Relaxed surfaces of Ba2Mg2P3 (C2/m)

Miller indices refer to the conventional cell with roughly a = 17.0 Å, b = 4.4 Å, c = 12.5 Å, beta = 126.5°. A slab's termination, or an adsorbate's site, needn't be the most stable one. Unless it was free, the lattice is the bulk crystal's, which may come from another functional.

A (100) slab (8 Ba, 8 Mg and 12 P atoms), relaxed in r2SCAN+rVV10:
28
Lattice="4.4042 0 0 0 12.3605 0 0 0 29.9871" pbc="T T F"
Ba 0 7.811 8.202
P 0 5.116 9.558
P 2.202 8.88 10.033
Ba 2.202 2.517 10.119
Mg 2.202 6.198 10.464
P 0 0.408 10.854
Mg 0 10.11 11.01
Mg 0 4.646 12.08
P 0 1.936 12.516
Mg 2.202 8.326 12.673
P 2.202 5.706 13.035
Ba 2.202 11.907 13.21
P 0 9.456 13.49
Ba 2.202 2.959 14.752
Ba 0 6.753 15.236
P 2.202 0.257 16.497
Ba 0 10.166 16.777
P 0 4.006 16.952
Mg 0 1.387 17.314
P 2.202 7.776 17.471
Mg 2.202 5.067 17.907
Mg 2.202 11.963 18.977
P 2.202 9.304 19.134
Mg 0 3.514 19.524
Ba 0 7.195 19.868
P 0 0.832 19.954
P 2.202 4.596 20.429
Ba 2.202 1.902 21.786

A (10-1) slab (8 Ba, 8 Mg and 12 P atoms), relaxed in r2SCAN+rVV10:
28
Lattice="4.4042 0 0 0 13.7716 0 0 0 27.1929" pbc="T T F"
Mg 0 5.91 8.238
P 2.202 4.685 8.66
P 0 8.323 8.825
Ba 0 11.558 8.921
Ba 0 2.352 9.232
Mg 2.202 7.372 9.647
P 2.202 13.671 9.962
Mg 2.202 4.568 11.235
P 2.202 11.791 11.235
Ba 0 9.334 11.839
P 0 3.491 12.2
P 2.202 6.984 12.346
Ba 0 0.228 12.478
Mg 0 5.852 13.127
Mg 2.202 11.635 14.066
Ba 2.202 3.488 14.715
P 0 10.503 14.847
P 2.202 0.225 14.993
Ba 2.202 8.154 15.354
P 0 5.696 15.958
Mg 0 12.92 15.958
P 0 3.817 17.231
Mg 0 10.116 17.546
Ba 2.202 1.364 17.961
Ba 2.202 5.929 18.272
P 2.202 9.164 18.368
P 0 12.802 18.533
Mg 2.202 11.577 18.955

A (001) slab (8 Ba, 8 Mg and 12 P atoms), relaxed in r2SCAN+rVV10 with the first 17 atoms held:
28
Lattice="4.4042 0 0 -2.2021 8.4296 0 0 0 34.7254" pbc="T T F"
Mg 0 6.493 12.176
Ba 2.202 3.341 12.281
Mg 0 0.348 12.494
P 2.202 6.3 13.554
P 0 2.129 14.421
Mg 2.202 8.082 15.481
Ba 0 5.089 15.694
Mg 2.202 1.937 15.799
P 0 8.081 16.877
P 2.202 3.884 17.848
Ba 0 1.458 18.584
Ba 0 5.878 19.339
P 2.202 3.452 20.075
P 2.202 7.684 21.046
Mg 2.202 5.399 22.124
Ba 0 2.247 22.229
Mg 0 7.684 22.443
P 0 4.938 8.049
Ba 2.202 2.867 8.595
Ba 2.202 6.807 9.377
P 0 4.544 10.261
P 2.202 0.352 10.992
P 0 5.202 23.526
P 2.202 1.1 24.317
Mg 0 0.46 25.42
Ba 2.202 4.128 25.604
Mg 0 6.966 25.61
P 2.202 6.896 26.775
